Relaxed crystal structures

TaN2 (C2/m), relaxed in r2SCAN:
{"group": "C2/m", "cell": {"a": 10.279, "b": 3.813, "c": 7.11, "beta": 94.96}, "sites": [["Ta", "4i", 0.1399, 0, 0.5934], ["Ta", "4i", 0.169, 0, 0.1367], ["N", "4g", 0, 0.3395, 0], ["N", "4i", 0.036, 0, 0.3271], ["N", "4i", 0.2459, 0, 0.8643], ["N", "4i", 0.2965, 0, 0.3879]]}

TaN2 (P-3m1), relaxed in r2SCAN:
{"group": "P-3m1", "cell": {"a": 3.303, "c": 6.759}, "sites": [["Ta", "2d", "1/3", "2/3", 0.2129], ["N", "2d", "1/3", "2/3", 0.891], ["N", "2c", 0, 0, 0.395]]}

TaN2 (C2/m), relaxed in r2SCAN:
{"group": "C2/m", "cell": {"a": 10.282, "b": 3.853, "c": 54.322, "beta": 95.98}, "sites": [["Ta", "4i", 0.8732, 0, 0.0114], ["Ta", "4i", 0.2224, 0, 0.0477], ["Ta", "4i", 0.9131, 0, 0.084], ["Ta", "4i", 0.1919, 0, 0.1068], ["Ta", "4i", 0.8827, 0, 0.1432], ["Ta", "4i", 0.2317, 0, 0.1793], ["Ta", "4i", 0.9783, 0, 0.2024], ["Ta", "4i", 0.3276, 0, 0.2384], ["Ta", "4i", 1.0183, 0, 0.2755], ["Ta", "4i", 0.2994, 0, 0.297], ["Ta", "4i", 1.0002, 0, 0.336], ["Ta", "4i", 0.3406, 0, 0.3658], ["N", "4i", 0.3151, 0, 0.0141], ["N", "4i", 0.0594, 0, 0.0227], ["N", "4i", 0.7898, 0, 0.0477], ["N", "4i", 0.087, 0, 0.0728], ["N", "4i", 0.352, 0, 0.0813], ["N", "4i", 0.7531, 0, 0.1096], ["N", "4i", 1.0181, 0, 0.1181], ["N", "4i", 0.3153, 0, 0.1432], ["N", "4i", 1.0456, 0, 0.1682], ["N", "4i", 0.79, 0, 0.1767], ["N", "4i", 0.4202, 0, 0.2049], ["N", "4i", 0.1646, 0, 0.2135], ["N", "4i", 0.895, 0, 0.2385], ["N", "4i", 0.1925, 0, 0.2637], ["N", "4i", 0.4575, 0, 0.2721], ["N", "4i", 0.8607, 0, 0.3011], ["N", "4i", 0.1256, 0, 0.3088], ["N", "4i", 0.4272, 0, 0.3344], ["N", "4i", 0.1636, 0, 0.3578], ["N", "4i", 0.9001, 0, 0.3694], ["N", "4i", 0.3169, 0, 0.4082], ["N", "4i", 0.3055, 0, 0.4281], ["N", "4i", 0.6046, 0, 0.4627], ["N", "4i", 0.6291, 0, 0.4828]]}

TaN2 (Cmcm), relaxed in r2SCAN:
{"group": "Cmcm", "cell": {"a": 3.899, "b": 49.499, "c": 10.34}, "sites": [["Ta", "8f", 0, 0.0277, 0.5587], ["Ta", "4c", 0, 0.0408, 0.25], ["Ta", "4c", 0, 0.8287, 0.25], ["Ta", "8f", 0, 0.1748, 0.0401], ["Ta", "8f", 0, 0.6299, 0.5665], ["Ta", "4c", 0, 0.6451, 0.25], ["Ta", "4c", 0, 0.4386, 0.25], ["Ta", "8f", 0, 0.576, 0.0622], ["N", "8f", 0, 0.0097, 0.1189], ["N", "4c", 0, 0.9515, 0.25], ["N", "8f", 0, 0.0637, 0.0745], ["N", "8f", 0, 0.1415, 0.5655], ["N", "4c", 0, 0.1576, 0.25], ["N", "8f", 0, 0.1961, 0.6091], ["N", "8f", 0, 0.6133, 0.1159], ["N", "4c", 0, 0.3468, 0.25], ["N", "8f", 0, 0.6681, 0.0766], ["N", "8f", 0, 0.5394, 0.5737], ["N", "4c", 0, 0.5545, 0.25], ["N", "8f", 0, 0.593, 0.6205], ["N", "8f", 0, 0.224, 0.1152], ["N", "8f", 0, 0.246, 0.1047]]}

TaN2 (C2/m), relaxed in r2SCAN:
{"group": "C2/m", "cell": {"a": 10.235, "b": 3.903, "c": 53.443, "beta": 91.24}, "sites": [["Ta", "4i", 0.8675, 0, 0.0116], ["Ta", "4i", 0.2031, 0, 0.048], ["Ta", "4i", 0.8753, 0, 0.0845], ["Ta", "4i", 0.1457, 0, 0.1076], ["Ta", "4i", 0.8186, 0, 0.144], ["Ta", "4i", 0.1553, 0, 0.1806], ["Ta", "4i", 0.8898, 0, 0.2036], ["Ta", "4i", 0.2236, 0, 0.2402], ["Ta", "4i", 0.8949, 0, 0.2765], ["Ta", "4i", 0.1683, 0, 0.2996], ["Ta", "4i", 0.8379, 0, 0.3356], ["Ta", "4i", 0.1392, 0, 0.3657], ["Ta", "4i", 0.8124, 0, 0.3949], ["N", "4i", 0.3104, 0, 0.0142], ["N", "4i", 0.0497, 0, 0.0229], ["N", "4i", 0.7678, 0, 0.0481], ["N", "4i", 0.0552, 0, 0.0733], ["N", "4i", 0.3177, 0, 0.082], ["N", "4i", 0.7035, 0, 0.1104], ["N", "4i", 0.9661, 0, 0.1191], ["N", "4i", 0.2539, 0, 0.1443], ["N", "4i", 0.9725, 0, 0.1695], ["N", "4i", 0.7122, 0, 0.1782], ["N", "4i", 0.3326, 0, 0.2068], ["N", "4i", 0.0719, 0, 0.2152], ["N", "4i", 0.7899, 0, 0.2409], ["N", "4i", 0.0746, 0, 0.2656], ["N", "4i", 0.3394, 0, 0.2744], ["N", "4i", 0.7239, 0, 0.3015], ["N", "4i", 0.9903, 0, 0.313], ["N", "4i", 0.2765, 0, 0.3347], ["N", "4i", 0.9456, 0, 0.3687], ["N", "4i", 0.6786, 0, 0.362], ["N", "4i", 0.236, 0, 0.3966], ["N", "8j", -0.0431, 0.15, 0.4233], ["N", "4i", 0.7061, 0, 0.4377], ["N", "4i", 0.6831, 0, 0.4575], ["N", "4i", 0.0356, 0, 0.5078]]}

TaN2 (Immm), relaxed in r2SCAN:
{"group": "Immm", "cell": {"a": 3.794, "b": 3.817, "c": 10.16}, "sites": [["Ta", "4i", 0, 0, 0.1634], ["N", "4e", 0.3174, 0, 0], ["N", "4j", 0.5, 0, 0.2618]]}

TaN2 (C2/m), relaxed in r2SCAN:
{"group": "C2/m", "cell": {"a": 10.284, "b": 3.857, "c": 7.299, "beta": 92.87}, "sites": [["Ta", "4i", 0.1374, 0, 0.5929], ["Ta", "4i", 0.1784, 0, 0.1458], ["N", "4g", 0, 0.158, 0], ["N", "4i", 0.043, 0, 0.3378], ["N", "4i", 0.2439, 0, 0.8623], ["N", "4i", 0.3012, 0, 0.3891]]}

TaN2 (C2/m), relaxed in r2SCAN:
{"group": "C2/m", "cell": {"a": 10.361, "b": 3.895, "c": 52.637, "beta": 96.64}, "sites": [["Ta", "4i", 0.8741, 0, 0.0118], ["Ta", "4i", 0.2259, 0, 0.0489], ["Ta", "4i", 0.9178, 0, 0.0862], ["Ta", "4i", 0.1974, 0, 0.1097], ["Ta", "4i", 0.8897, 0, 0.147], ["Ta", "4i", 0.2401, 0, 0.1836], ["Ta", "4i", 0.9889, 0, 0.2082], ["Ta", "4i", 0.3408, 0, 0.2439], ["Ta", "4i", 0.0364, 0, 0.2849], ["Ta", "4i", 0.3204, 0, 0.3026], ["Ta", "4i", 0.9452, 0, 0.3463], ["Ta", "4i", 0.2282, 0, 0.3575], ["N", "4i", 0.3164, 0, 0.0145], ["N", "4i", 0.0606, 0, 0.0233], ["N", "4i", 0.7909, 0, 0.049], ["N", "4i", 0.0908, 0, 0.0747], ["N", "4i", 0.357, 0, 0.0835], ["N", "4i", 0.7583, 0, 0.1124], ["N", "4i", 0.0244, 0, 0.1212], ["N", "4i", 0.3243, 0, 0.1469], ["N", "4i", 0.0542, 0, 0.1727], ["N", "4i", 0.7986, 0, 0.1814], ["N", "4i", 0.4317, 0, 0.2101], ["N", "4i", 0.1762, 0, 0.219], ["N", "4i", 0.9057, 0, 0.2447], ["N", "4i", 0.1998, 0, 0.2698], ["N", "4i", 0.4734, 0, 0.2793], ["N", "4i", 0.8673, 0, 0.3051], ["N", "4i", 0.1411, 0, 0.3203], ["N", "4i", 0.411, 0, 0.3397], ["N", "4i", 0.0781, 0, 0.374], ["N", "4i", 0.784, 0, 0.3623], ["N", "4i", 0.356, 0, 0.4015], ["N", "4i", 0.4123, 0, 0.4203], ["N", "4i", 0.7246, 0, 0.4585], ["N", "4i", 0.6698, 0, 0.4751]]}

TaN2 (P-1), relaxed in r2SCAN:
{"group": "P-1", "cell": {"a": 5.49, "b": 3.853, "c": 54.735, "alpha": 91.55, "beta": 94.2, "gamma": 69.46}, "sites": [["Ta", "2i", 0.742, 0.1334, 0.0113], ["Ta", "2i", 0.4265, 0.8049, 0.0472], ["Ta", "2i", 0.7941, 0.135, 0.0832], ["Ta", "2i", 0.3429, 0.8692, 0.1057], ["Ta", "2i", 0.7106, 0.1992, 0.1417], ["Ta", "2i", 0.3947, 0.8709, 0.1775], ["Ta", "2i", 0.879, 0.1376, 0.2003], ["Ta", "2i", 0.5639, 0.8088, 0.2359], ["Ta", "2i", -0.069, 1.1395, 0.2727], ["Ta", "2i", 0.4849, 0.8706, 0.2939], ["Ta", "2i", -0.1283, 1.1921, 0.3325], ["Ta", "2i", 0.5411, 0.8688, 0.3621], ["N", "2i", 0.6247, 0.693, 0.014], ["N", "2i", 0.1101, 0.9536, 0.0224], ["N", "2i", 0.5613, 0.2375, 0.0472], ["N", "2i", 0.146, 0.9547, 0.072], ["N", "2i", 0.6728, 0.6945, 0.0804], ["N", "2i", 0.4641, 0.3097, 0.1085], ["N", "2i", -0.0091, 1.0495, 0.1169], ["N", "2i", 0.5757, 0.7667, 0.1417], ["N", "2i", 0.0268, 1.0507, 0.1665], ["N", "2i", 0.5122, 0.3112, 0.1749], ["N", "2i", 0.7618, 0.6971, 0.2028], ["N", "2i", 0.2473, 0.9576, 0.2113], ["N", "2i", 0.6986, 0.2415, 0.2361], ["N", "2i", 0.284, 0.9584, 0.261], ["N", "2i", 0.8107, 0.6982, 0.2693], ["N", "2i", 0.6059, 0.3117, 0.298], ["N", "2i", 0.1329, 1.0512, 0.3057], ["N", "2i", 0.7262, 0.7642, 0.331], ["N", "2i", 0.1904, 1.0411, 0.3541], ["N", "2i", 0.6588, 0.3113, 0.3656], ["N", "2i", 0.4707, 0.9199, 0.404], ["N", "2i", 0.4326, 0.9463, 0.4235], ["N", "2i", 0.0209, 0.6377, 0.4616], ["N", "2i", 0.1454, 0.6837, 0.4769]]}

TaN2 (C2/m), no spin, relaxed in r2SCAN:
{"group": "C2/m", "cell": {"a": 10.305, "b": 3.83, "c": 27.765, "beta": 93.66}, "sites": [["Ta", "4i", 0.8712, 0, 0.0227], ["Ta", "4i", 0.2116, 0, 0.0927], ["Ta", "4i", 0.8955, 0, 0.1655], ["Ta", "4i", 0.1715, 0, 0.2072], ["Ta", "4i", 0.8656, 0, 0.2836], ["Ta", "4i", 0.1985, 0, 0.3419], ["N", "4i", 0.3114, 0, 0.0275], ["N", "4i", 0.0547, 0, 0.0442], ["N", "4i", 0.7803, 0, 0.0931], ["N", "4i", 0.0719, 0, 0.1423], ["N", "4i", 0.3344, 0, 0.1586], ["N", "4i", 0.7328, 0, 0.2154], ["N", "4i", -0.0045, 0, 0.2304], ["N", "4i", 0.2915, 0, 0.2807], ["N", "4i", 0.0235, 0, 0.326], ["N", "4i", 0.7583, 0, 0.3493], ["N", "4i", 0.1634, 0, 0.4246], ["N", "4i", 0.1458, 0, 0.4631]]}

TaN2 (C2/m), relaxed in r2SCAN+rVV10:
{"group": "C2/m", "cell": {"a": 10.26, "b": 3.809, "c": 7.09, "beta": 95.01}, "sites": [["Ta", "4i", 0.14, 0, 0.5932], ["Ta", "4i", 0.169, 0, 0.1362], ["N", "4g", 0, 0.3392, 0], ["N", "4i", 0.0358, 0, 0.3266], ["N", "4i", 0.2461, 0, 0.8642], ["N", "4i", 0.2966, 0, 0.3881]]}

TaN2 (C2/m), relaxed in r2SCAN+rVV10:
{"group": "C2/m", "cell": {"a": 10.266, "b": 3.846, "c": 52.392, "beta": 96.73}, "sites": [["Ta", "4i", 0.874, 0, 0.0119], ["Ta", "4i", 0.2258, 0, 0.0494], ["Ta", "4i", 0.919, 0, 0.087], ["Ta", "4i", 0.1994, 0, 0.1107], ["Ta", "4i", 0.8927, 0, 0.1483], ["Ta", "4i", 0.2442, 0, 0.1858], ["Ta", "4i", 0.9924, 0, 0.2097], ["Ta", "4i", 0.3443, 0, 0.247], ["Ta", "4i", 0.0375, 0, 0.2855], ["Ta", "4i", 0.3201, 0, 0.3078], ["Ta", "4i", 0.0231, 0, 0.3481], ["Ta", "4i", 0.3659, 0, 0.3792], ["N", "4i", 0.3161, 0, 0.0146], ["N", "4i", 0.061, 0, 0.0235], ["N", "4i", 0.7933, 0, 0.0494], ["N", "4i", 0.092, 0, 0.0754], ["N", "4i", 0.3578, 0, 0.0843], ["N", "4i", 0.7606, 0, 0.1135], ["N", "4i", 0.0264, 0, 0.1224], ["N", "4i", 0.325, 0, 0.1483], ["N", "4i", 0.0573, 0, 0.1742], ["N", "4i", 0.8022, 0, 0.1831], ["N", "4i", 0.4346, 0, 0.2123], ["N", "4i", 0.1795, 0, 0.2213], ["N", "4i", 0.9119, 0, 0.2472], ["N", "4i", 0.2108, 0, 0.2731], ["N", "4i", 0.4766, 0, 0.282], ["N", "4i", 0.8815, 0, 0.3119], ["N", "4i", 0.1471, 0, 0.3201], ["N", "4i", 0.45, 0, 0.3465], ["N", "4i", 0.1883, 0, 0.3707], ["N", "4i", 0.9261, 0, 0.3829], ["N", "4i", 0.3353, 0, 0.4224], ["N", "4i", 0.317, 0, 0.4426], ["N", "4i", 0.6125, 0, 0.4661], ["N", "4i", 0.6326, 0, 0.4871]]}
